Relaxed structures: R32 Ni3S2(10-11) on Ia-3 Mg3P2(100)

9 cells of Ni3S2(10-11) on 1 of Mg3P2(100), with [1-10-1] along [001]; the film is strained by −0.3% and −1.3% in the plane and +0.9% along its normal. The learned potential PET-MAD placed the film on the substrate, for up to three pairs of terminations. DFT then relaxed up to 6 Å on each side of the interface, with the rest of the substrate held and the rest of the film rigid, and the same atoms of each slab alone.

The interface (96 Mg, 81 Ni, 64 P and 54 S atoms), relaxed in r2SCAN+rVV10:
295
Lattice="11.9685 0 0 0 11.9685 0 0 0 50.4" pbc="T T F"
Mg 1.861 1.652 7.131
P 5.599 8.799 7.948
P 0.471 3.214 8.159
P 3.031 0.06 8.436
P 9.016 6.013 8.63
Mg 7.503 7.924 9.153
Mg 10.522 4.228 9.347
Mg 4.977 10.549 9.471
Mg 4.502 7.607 9.69
Mg 4.384 1.594 9.826
Mg 1.698 4.499 9.824
Mg 1.645 10.447 9.76
Mg 1.214 1.517 9.979
Mg 7.689 4.771 10.274
Mg 10.264 7.271 10.318
Mg 8.964 11.964 10.697
P 6.162 0.335 11.062
P 9.136 2.764 11.085
P 8.841 9.238 11.11
P 11.813 11.644 11.094
P 0.042 5.723 11.258
P 5.932 6.205 11.276
P 3.017 9.046 11.252
P 2.973 2.937 11.356
Mg 4.613 4.533 12.509
Mg 1.4 7.463 12.451
Mg 7.146 10.529 12.547
Mg 10.773 1.429 12.569
Mg 10.223 4.532 12.73
Mg 7.703 7.422 12.702
Mg 4.364 1.274 12.829
Mg 7.476 1.851 12.786
Mg 10.488 10.141 12.817
Mg 1.676 10.64 12.799
Mg 1.427 4.291 12.945
Mg 4.544 7.705 12.871
P 8.976 0 13.941
P 2.992 5.984 13.941
P 5.702 2.992 14.224
P 11.686 2.992 14.224
P 0.283 8.976 14.224
P 6.267 8.976 14.224
P 2.992 0 14.507
P 8.976 5.984 14.507
Mg 1.438 1.75 15.585
Mg 7.422 4.234 15.585
Mg 10.531 7.735 15.585
Mg 4.546 10.218 15.585
Mg 10.218 1.361 15.662
Mg 4.234 4.624 15.662
Mg 1.75 7.345 15.662
Mg 7.735 10.608 15.662
Mg 4.624 1.438 15.974
Mg 10.608 4.546 15.974
Mg 7.345 7.422 15.974
Mg 1.361 10.531 15.974
P 0 0.283 17.216
P 2.992 2.992 17.216
P 8.976 2.992 17.216
P 5.984 5.702 17.216
P 0 6.267 17.216
P 2.992 8.976 17.216
P 8.976 8.976 17.216
P 5.984 11.686 17.216
Mg 7.345 1.438 18.458
Mg 1.361 4.546 18.458
Mg 4.624 7.422 18.458
Mg 10.608 10.531 18.458
Mg 1.75 1.361 18.77
Mg 10.531 1.75 18.848
Mg 4.546 4.234 18.848
Mg 7.735 4.624 18.77
Mg 10.218 7.345 18.77
Mg 1.438 7.735 18.848
Mg 7.422 10.218 18.848
Mg 4.234 10.608 18.77
P 8.976 0 19.926
P 2.992 5.984 19.926
P 0.283 2.992 20.208
P 6.267 2.992 20.208
P 5.702 8.976 20.208
P 11.686 8.976 20.208
P 2.992 0 20.491
P 8.976 5.984 20.491
Mg 7.735 1.361 21.646
Mg 4.546 1.75 21.569
Mg 10.531 4.234 21.569
Mg 1.75 4.624 21.646
Mg 4.234 7.345 21.646
Mg 7.422 7.735 21.569
Mg 1.438 10.218 21.569
Mg 10.218 10.608 21.646
Mg 1.361 1.438 21.959
Mg 7.345 4.546 21.959
Mg 10.608 7.422 21.959
Mg 4.624 10.531 21.959
P 5.984 0.283 23.2
P 2.992 2.992 23.2
P 8.976 2.992 23.2
P 0 5.702 23.2
P 5.984 6.267 23.2
P 2.992 8.976 23.2
P 8.976 8.976 23.2
P 0 11.686 23.2
Mg 10.608 1.438 24.442
Mg 4.624 4.546 24.442
Mg 1.361 7.422 24.442
Mg 7.345 10.531 24.442
Mg 4.234 1.361 24.755
Mg 7.422 1.75 24.832
Mg 1.438 4.234 24.832
Mg 10.218 4.624 24.755
Mg 7.735 7.345 24.755
Mg 4.546 7.735 24.832
Mg 10.531 10.218 24.832
Mg 1.75 10.608 24.755
P 8.976 0 25.91
P 2.992 5.984 25.91
P 5.702 2.992 26.192
P 11.686 2.992 26.192
P 0.283 8.976 26.192
P 6.267 8.976 26.192
P 2.992 0 26.475
P 8.976 5.984 26.475
Mg 1.542 1.862 27.519
Mg 7.429 4.249 27.543
Mg 4.569 10.233 27.466
Mg 10.153 1.442 27.621
Mg 10.519 7.7 27.552
Mg 7.694 10.561 27.633
Mg 4.202 4.65 27.656
Mg 1.723 7.256 27.65
Mg 10.681 4.627 27.906
Mg 7.278 7.369 27.89
Mg 4.584 1.481 28.036
Mg 1.473 10.545 27.971
P 3.197 8.796 29.009
P 0.091 0.607 29.133
P 2.937 3.093 29.173
P 9.061 3.156 29.176
P 8.889 8.807 29.173
P 5.881 11.574 29.235
P 5.983 5.703 29.268
P 11.93 6.341 29.284
Mg 10.575 10.563 29.659
Mg 7.508 1.335 30.111
Mg 4.595 7.403 30.463
Mg 3.741 10.838 30.526
Mg 1.225 4.451 30.574
Mg 1.175 8.437 30.617
P 1.031 11.126 30.556
Mg 4.432 4.219 30.753
Mg 7.666 4.556 30.766
Mg 7.511 10.244 30.767
Mg 10.677 2.066 30.871
Mg 10.099 7.21 30.876
P 9.3 11.933 31.222
P 6.29 2.662 31.841
P 2.579 6.378 31.762
Ni 2.121 11.473 32.407
S 11.219 8.625 32.53
Mg 11.343 11.048 32.64
Ni 0.781 7.101 32.902
Ni 0.254 3.37 32.979
S 11.399 5.298 32.981
S 7.422 9.211 33.038
S 3.458 9.4 32.98
S 3.394 1.24 33.13
Ni 4.563 3.138 33.102
S 7.454 5.442 33.126
Ni 4.169 7.213 33.092
Ni 8.469 7.294 33.112
S 11.429 1.445 33.23
Ni 8.023 3.282 33.171
Ni 8.458 11.252 33.158
Ni 4.375 11.298 33.255
S 7.407 1.187 33.441
S 3.511 5.033 33.356
Ni 1.474 9.273 33.98
Ni 1.443 1.299 34.119
Ni 1.449 5.142 34.142
Ni 9.47 5.231 34.054
Ni 5.426 9.172 34.065
Ni 9.615 9.192 34.056
Ni 5.502 5.241 34.171
Ni 5.432 1.185 34.337
Ni 9.432 1.284 34.251
Ni 11.467 6.247 35.111
S 1.462 7.303 35.117
S 5.404 7.25 35.124
Ni 7.494 10.15 35.141
S 1.373 11.201 35.073
Ni 3.438 2.248 35.208
S 1.458 3.251 35.193
S 9.398 3.303 35.177
Ni 7.471 6.3 35.218
S 9.49 7.258 35.157
Ni 3.423 10.202 35.219
S 5.485 11.122 35.192
S 9.495 11.177 35.168
Ni 11.425 2.322 35.252
S 5.451 3.266 35.271
Ni 3.402 6.213 35.256
Ni 11.429 10.25 35.262
Ni 7.396 2.255 35.35
S 3.503 1.249 37.216
S 11.497 1.268 37.228
Ni 0.518 3.284 37.205
Ni 4.47 3.265 37.223
Ni 8.498 3.289 37.222
S 7.499 5.274 37.213
S 11.494 5.273 37.2
Ni 0.512 7.258 37.156
Ni 4.501 7.266 37.19
Ni 8.521 7.266 37.182
S 3.499 9.245 37.217
S 7.509 9.235 37.206
S 11.503 9.244 37.238
Ni 0.532 11.25 37.206
Ni 4.506 11.237 37.185
Ni 8.495 11.222 37.17
S 7.524 1.242 37.275
S 3.515 5.262 37.254
Ni 1.541 1.252 38.226
Ni 5.53 1.252 38.226
Ni 9.52 1.252 38.226
Ni 1.541 5.242 38.226
Ni 5.53 5.242 38.226
Ni 9.52 5.242 38.226
Ni 1.541 9.231 38.226
Ni 5.53 9.231 38.226
Ni 9.52 9.231 38.226
S 1.532 3.269 39.22
S 5.522 3.269 39.22
S 9.511 3.269 39.22
S 1.532 7.258 39.22
S 5.522 7.258 39.22
S 9.511 7.258 39.22
S 1.532 11.248 39.22
S 5.522 11.248 39.22
S 9.511 11.248 39.22
Ni 3.516 2.275 39.26
Ni 7.506 2.275 39.26
Ni 11.495 2.275 39.26
Ni 3.516 6.264 39.26
Ni 7.506 6.264 39.26
Ni 11.495 6.264 39.26
Ni 3.516 10.254 39.26
Ni 7.506 10.254 39.26
Ni 11.495 10.254 39.26
Ni 0.593 3.334 41.209
Ni 4.582 3.334 41.209
Ni 8.572 3.334 41.209
Ni 0.593 7.323 41.209
Ni 4.582 7.323 41.209
Ni 8.572 7.323 41.209
Ni 0.593 11.313 41.209
Ni 4.582 11.313 41.209
Ni 8.572 11.313 41.209
S 3.552 1.321 41.27
S 7.542 1.321 41.27
S 11.531 1.321 41.27
S 3.552 5.311 41.27
S 7.542 5.311 41.27
S 11.531 5.311 41.27
S 3.552 9.3 41.27
S 7.542 9.3 41.27
S 11.531 9.3 41.27
Ni 1.552 1.3 42.307
Ni 5.541 1.3 42.307
Ni 9.531 1.3 42.307
Ni 1.552 5.29 42.307
Ni 5.541 5.29 42.307
Ni 9.531 5.29 42.307
Ni 1.552 9.279 42.307
Ni 5.541 9.279 42.307
Ni 9.531 9.279 42.307
Ni 3.49 2.448 43.19
Ni 7.479 2.448 43.19
Ni 11.469 2.448 43.19
Ni 3.49 6.438 43.19
Ni 7.479 6.438 43.19
Ni 11.469 6.438 43.19
Ni 3.49 10.427 43.19
Ni 7.479 10.427 43.19
Ni 11.469 10.427 43.19
S 1.501 3.291 43.309
S 5.49 3.291 43.309
S 9.48 3.291 43.309
S 1.501 7.28 43.309
S 5.49 7.28 43.309
S 9.48 7.28 43.309
S 1.501 11.27 43.309
S 5.49 11.27 43.309
S 9.48 11.27 43.309

The strained slab of R32 Ni3S2(10-11) alone (81 Ni and 54 S atoms), relaxed in r2SCAN+rVV10:
135
Lattice="11.9685 0 0 0 11.9685 0 0 0 24" pbc="T T F"
S 3.511 1.327 6.892
S 7.501 1.327 6.893
S 11.49 1.327 6.892
S 3.511 5.316 6.892
S 7.501 5.316 6.892
S 11.49 5.316 6.892
S 3.511 9.306 6.892
S 7.501 9.306 6.892
S 11.49 9.306 6.892
Ni 0.364 3.321 7.041
Ni 4.354 3.321 7.041
Ni 8.343 3.321 7.041
Ni 0.365 7.31 7.04
Ni 4.354 7.31 7.04
Ni 8.344 7.31 7.04
Ni 0.365 11.299 7.041
Ni 4.354 11.299 7.04
Ni 8.344 11.299 7.041
Ni 1.518 1.27 7.922
Ni 5.508 1.27 7.921
Ni 9.497 1.27 7.922
Ni 1.518 5.259 7.922
Ni 5.508 5.259 7.922
Ni 9.497 5.259 7.922
Ni 1.518 9.248 7.922
Ni 5.508 9.248 7.922
Ni 9.497 9.248 7.922
Ni 3.474 2.242 9.02
Ni 7.463 2.242 9.02
Ni 11.453 2.242 9.02
S 1.503 3.265 8.953
S 5.492 3.265 8.953
S 9.482 3.265 8.953
Ni 3.474 6.232 9.02
Ni 7.463 6.232 9.02
Ni 11.453 6.232 9.02
S 1.503 7.255 8.953
S 5.492 7.255 8.953
S 9.482 7.255 8.953
Ni 3.474 10.221 9.02
Ni 7.463 10.221 9.02
Ni 11.453 10.221 9.02
S 1.503 11.244 8.953
S 5.492 11.244 8.953
S 9.482 11.244 8.953
S 3.534 1.29 11.007
S 7.524 1.29 11.007
S 11.513 1.29 11.007
Ni 0.536 3.296 10.969
Ni 4.526 3.296 10.969
Ni 8.515 3.296 10.969
S 3.534 5.28 11.007
S 7.524 5.28 11.007
S 11.513 5.28 11.007
Ni 0.536 7.285 10.969
Ni 4.526 7.285 10.969
Ni 8.515 7.285 10.969
S 3.534 9.269 11.007
S 7.524 9.269 11.007
S 11.513 9.269 11.007
Ni 0.536 11.275 10.969
Ni 4.526 11.275 10.969
Ni 8.515 11.275 10.969
Ni 1.56 1.281 12.004
Ni 5.549 1.281 12.004
Ni 9.539 1.281 12.004
Ni 1.56 5.27 12.004
Ni 5.549 5.27 12.004
Ni 9.539 5.27 12.004
Ni 1.56 9.26 12.004
Ni 5.549 9.26 12.004
Ni 9.539 9.26 12.004
Ni 3.535 2.304 13.038
Ni 7.524 2.304 13.038
Ni 11.514 2.304 13.038
S 1.551 3.297 12.998
S 5.54 3.297 12.998
S 9.53 3.297 12.998
Ni 3.535 6.293 13.038
Ni 7.524 6.293 13.038
Ni 11.514 6.293 13.038
S 1.551 7.287 12.998
S 5.54 7.287 12.998
S 9.53 7.287 12.998
Ni 3.535 10.283 13.038
Ni 7.524 10.283 13.038
Ni 11.514 10.283 13.038
S 1.551 11.276 12.998
S 5.54 11.276 12.998
S 9.53 11.276 12.998
S 3.571 1.35 15.048
S 7.561 1.35 15.048
S 11.55 1.35 15.048
Ni 0.612 3.362 14.986
Ni 4.601 3.362 14.986
Ni 8.591 3.362 14.986
S 3.571 5.339 15.048
S 7.561 5.339 15.048
S 11.55 5.339 15.048
Ni 0.612 7.352 14.986
Ni 4.601 7.352 14.986
Ni 8.591 7.352 14.986
S 3.571 9.329 15.048
S 7.561 9.329 15.048
S 11.55 9.329 15.048
Ni 0.612 11.341 14.986
Ni 4.601 11.341 14.986
Ni 8.591 11.341 14.986
Ni 1.57 1.329 16.085
Ni 5.56 1.329 16.085
Ni 9.549 1.329 16.085
Ni 1.57 5.318 16.085
Ni 5.56 5.318 16.085
Ni 9.549 5.318 16.085
Ni 1.57 9.308 16.085
Ni 5.56 9.308 16.085
Ni 9.549 9.308 16.085
Ni 3.509 2.477 16.967
Ni 7.498 2.477 16.967
Ni 11.488 2.477 16.967
Ni 3.509 6.466 16.967
Ni 7.498 6.466 16.967
Ni 11.488 6.466 16.967
Ni 3.509 10.456 16.967
Ni 7.498 10.456 16.967
Ni 11.488 10.456 16.967
S 1.519 3.319 17.087
S 5.509 3.319 17.087
S 9.498 3.319 17.087
S 1.519 7.309 17.087
S 5.509 7.309 17.087
S 9.498 7.309 17.087
S 1.519 11.298 17.087
S 5.509 11.298 17.087
S 9.498 11.298 17.087

The interface (96 Mg, 81 Ni, 64 P and 54 S atoms), relaxed in r2SCAN+rVV10:
295
Lattice="11.9685 0 0 0 11.9685 0 0 0 50.4" pbc="T T F"
Mg 1.485 1.611 6.705
Mg 4.47 10.342 6.702
P 2.983 11.966 7.58
P 0.35 3.331 7.721
P 5.632 8.647 7.732
P 8.976 5.99 8.088
Mg 10.392 4.217 8.975
Mg 7.565 7.767 8.971
Mg 4.261 1.356 9.332
Mg 1.698 4.597 9.319
Mg 4.291 7.371 9.326
Mg 1.712 10.609 9.332
Mg 0.852 1.823 9.766
Mg 7.656 4.766 9.793
Mg 10.297 7.209 9.794
Mg 5.124 10.152 9.773
P 5.912 0.278 10.771
P 2.979 2.977 10.757
P 9.076 2.985 10.777
P 0.076 5.738 10.802
P 5.911 6.229 10.807
P 3 8.988 10.756
P 8.88 8.987 10.777
P 0.073 11.697 10.774
Mg 10.562 1.402 12.045
Mg 7.386 10.569 12.043
Mg 4.61 4.517 12.051
Mg 1.372 7.45 12.052
Mg 7.442 1.782 12.245
Mg 10.511 10.192 12.247
Mg 10.22 4.593 12.321
Mg 7.734 7.379 12.323
Mg 4.261 1.326 12.392
Mg 1.722 10.645 12.392
Mg 1.426 4.266 12.475
Mg 4.558 7.702 12.476
P 8.976 0 13.494
P 2.992 5.984 13.494
P 5.702 2.992 13.777
P 11.686 2.992 13.777
P 0.283 8.976 13.777
P 6.267 8.976 13.777
P 2.992 0 14.059
P 8.976 5.984 14.059
Mg 1.438 1.75 15.137
Mg 7.422 4.234 15.137
Mg 10.531 7.735 15.137
Mg 4.546 10.218 15.137
Mg 10.218 1.361 15.214
Mg 4.234 4.624 15.214
Mg 1.75 7.345 15.214
Mg 7.735 10.608 15.214
Mg 4.624 1.438 15.527
Mg 10.608 4.546 15.527
Mg 7.345 7.422 15.527
Mg 1.361 10.531 15.527
P 0 0.283 16.769
P 2.992 2.992 16.769
P 8.976 2.992 16.769
P 5.984 5.702 16.769
P 0 6.267 16.769
P 2.992 8.976 16.769
P 8.976 8.976 16.769
P 5.984 11.686 16.769
Mg 7.345 1.438 18.011
Mg 1.361 4.546 18.011
Mg 4.624 7.422 18.011
Mg 10.608 10.531 18.011
Mg 1.75 1.361 18.323
Mg 7.735 4.624 18.323
Mg 10.218 7.345 18.323
Mg 4.234 10.608 18.323
Mg 10.531 1.75 18.4
Mg 4.546 4.234 18.4
Mg 1.438 7.735 18.4
Mg 7.422 10.218 18.4
P 8.976 0 19.478
P 2.992 5.984 19.478
P 0.283 2.992 19.761
P 6.267 2.992 19.761
P 5.702 8.976 19.761
P 11.686 8.976 19.761
P 2.992 0 20.044
P 8.976 5.984 20.044
Mg 4.546 1.75 21.122
Mg 10.531 4.234 21.122
Mg 7.422 7.735 21.122
Mg 1.438 10.218 21.122
Mg 7.735 1.361 21.199
Mg 1.75 4.624 21.199
Mg 4.234 7.345 21.199
Mg 10.218 10.608 21.199
Mg 1.361 1.438 21.511
Mg 7.345 4.546 21.511
Mg 10.608 7.422 21.511
Mg 4.624 10.531 21.511
P 5.984 0.283 22.753
P 2.992 2.992 22.753
P 8.976 2.992 22.753
P 0 5.702 22.753
P 5.984 6.267 22.753
P 2.992 8.976 22.753
P 8.976 8.976 22.753
P 0 11.686 22.753
Mg 10.608 1.438 23.995
Mg 4.624 4.546 23.995
Mg 1.361 7.422 23.995
Mg 7.345 10.531 23.995
Mg 4.234 1.361 24.308
Mg 10.218 4.624 24.308
Mg 7.735 7.345 24.308
Mg 1.75 10.608 24.308
Mg 7.422 1.75 24.385
Mg 1.438 4.234 24.385
Mg 4.546 7.735 24.385
Mg 10.531 10.218 24.385
P 8.976 0 25.463
P 2.992 5.984 25.463
P 5.702 2.992 25.745
P 11.686 2.992 25.745
P 0.283 8.976 25.745
P 6.267 8.976 25.745
P 2.992 0 26.028
P 8.976 5.984 26.028
Mg 10.238 1.385 27.149
Mg 1.453 1.737 27.133
Mg 7.459 4.239 27.101
Mg 4.151 4.562 27.18
Mg 1.758 7.345 27.191
Mg 10.468 7.77 27.151
Mg 4.573 10.249 27.157
Mg 7.687 10.611 27.217
Mg 7.244 7.364 27.42
Mg 10.716 4.64 27.451
Mg 1.489 10.475 27.503
Mg 4.547 1.417 27.562
P 0.014 0.202 28.496
P 3.1 8.899 28.648
P 2.917 3.003 28.75
P 5.955 5.636 28.698
P 5.967 11.677 28.745
P 11.902 6.37 28.82
P 8.694 8.768 28.925
P 9.261 3.257 29.018
Mg 10.395 10.569 29.443
Mg 7.428 1.496 29.537
Mg 1.565 4.785 29.761
Mg 4.543 7.328 29.837
Mg 10.986 1.585 30.164
Mg 7.604 4.781 30.293
Mg 4.448 4.122 30.416
Mg 10.387 7.6 30.448
Mg 1.592 7.939 30.383
Mg 7.292 10.383 30.46
P 9.05 0.137 30.897
P 3.019 6.069 31.349
P 11.816 9.465 31.253
P 6.365 2.878 31.55
Mg 8.848 2.558 31.867
Mg 10.679 11.235 32.599
Ni 6.908 4.549 32.911
Ni 10.916 8.584 33.11
S 9.012 4.856 33.373
S 0.833 0.829 33.468
Ni 6.72 1.889 33.541
Ni 2.847 5.706 33.53
S 4.91 8.846 33.47
S 8.784 8.814 33.489
S 4.794 0.848 33.599
Ni 2.826 1.729 33.646
Ni 10.804 1.705 33.614
S 0.818 4.84 33.56
Ni 10.87 5.914 33.583
S 1.045 8.766 33.641
Ni 6.856 9.727 33.557
S 4.87 4.878 33.669
Ni 2.933 9.735 33.666
S 8.77 0.829 33.795
Ni 8.724 6.802 34.43
Ni 0.771 2.833 34.548
Ni 8.809 2.917 34.541
Ni 4.871 6.866 34.528
Ni 0.799 10.766 34.539
Ni 4.742 2.885 34.623
Ni 0.859 6.834 34.604
Ni 4.833 10.831 34.572
Ni 8.838 10.759 34.615
Ni 9.869 8.757 35.508
Ni 1.784 0.796 35.645
Ni 5.793 0.866 35.615
S 2.768 2.828 35.596
S 6.825 2.854 35.62
S 10.787 2.858 35.606
Ni 1.81 4.808 35.61
Ni 5.904 4.856 35.584
Ni 9.805 4.864 35.624
S 2.871 6.777 35.583
S 10.826 6.82 35.601
S 6.844 6.856 35.621
Ni 5.82 8.815 35.632
S 2.839 10.817 35.6
S 6.804 10.815 35.581
S 10.826 10.779 35.622
Ni 9.799 0.815 35.719
Ni 1.867 8.778 35.708
S 0.848 0.877 37.642
S 4.839 0.881 37.637
Ni 2.85 1.867 37.604
Ni 6.844 1.875 37.611
Ni 10.845 1.891 37.62
S 0.856 4.869 37.64
S 4.869 4.877 37.636
S 8.837 4.872 37.643
Ni 2.866 5.843 37.6
Ni 6.859 5.878 37.608
Ni 10.836 5.863 37.612
S 4.847 8.859 37.638
S 8.846 8.857 37.623
Ni 10.833 9.825 37.607
Ni 2.872 9.863 37.625
Ni 6.853 9.856 37.603
S 8.822 0.885 37.672
S 0.864 8.858 37.661
Ni 0.845 2.895 38.644
Ni 4.834 2.895 38.644
Ni 8.824 2.895 38.644
Ni 0.845 6.884 38.644
Ni 4.834 6.884 38.644
Ni 8.824 6.884 38.644
Ni 0.845 10.874 38.644
Ni 4.834 10.874 38.644
Ni 8.824 10.874 38.644
S 2.861 2.886 39.638
S 6.851 2.886 39.638
S 10.84 2.886 39.638
S 2.861 6.876 39.638
S 6.851 6.876 39.638
S 10.84 6.876 39.638
S 2.861 10.865 39.638
S 6.851 10.865 39.638
S 10.84 10.865 39.638
Ni 1.868 0.881 39.678
Ni 5.857 0.881 39.678
Ni 9.847 0.881 39.678
Ni 1.868 4.87 39.678
Ni 5.857 4.87 39.678
Ni 9.847 4.87 39.678
Ni 1.868 8.86 39.678
Ni 5.857 8.86 39.678
Ni 9.847 8.86 39.678
Ni 2.927 1.947 41.626
Ni 6.916 1.947 41.626
Ni 10.906 1.947 41.626
Ni 2.927 5.936 41.626
Ni 6.916 5.936 41.626
Ni 10.906 5.936 41.626
Ni 2.927 9.926 41.626
Ni 6.916 9.926 41.626
Ni 10.906 9.926 41.626
S 0.914 0.917 41.688
S 4.903 0.917 41.688
S 8.893 0.917 41.688
S 0.914 4.906 41.688
S 4.903 4.906 41.688
S 8.893 4.906 41.688
S 0.914 8.896 41.688
S 4.903 8.896 41.688
S 8.893 8.896 41.688
Ni 0.893 2.906 42.725
Ni 4.882 2.906 42.725
Ni 8.872 2.906 42.725
Ni 0.893 6.895 42.725
Ni 4.882 6.895 42.725
Ni 8.872 6.895 42.725
Ni 0.893 10.885 42.725
Ni 4.882 10.885 42.725
Ni 8.872 10.885 42.725
Ni 2.041 0.854 43.607
Ni 6.031 0.854 43.607
Ni 10.02 0.854 43.607
Ni 2.041 4.844 43.607
Ni 6.031 4.844 43.607
Ni 10.02 4.844 43.607
Ni 2.041 8.833 43.607
Ni 6.031 8.833 43.607
Ni 10.02 8.833 43.607
S 2.883 2.855 43.726
S 6.873 2.855 43.726
S 10.863 2.855 43.726
S 2.883 6.844 43.726
S 6.873 6.844 43.726
S 10.863 6.844 43.726
S 2.883 10.834 43.726
S 6.873 10.834 43.726
S 10.863 10.834 43.726
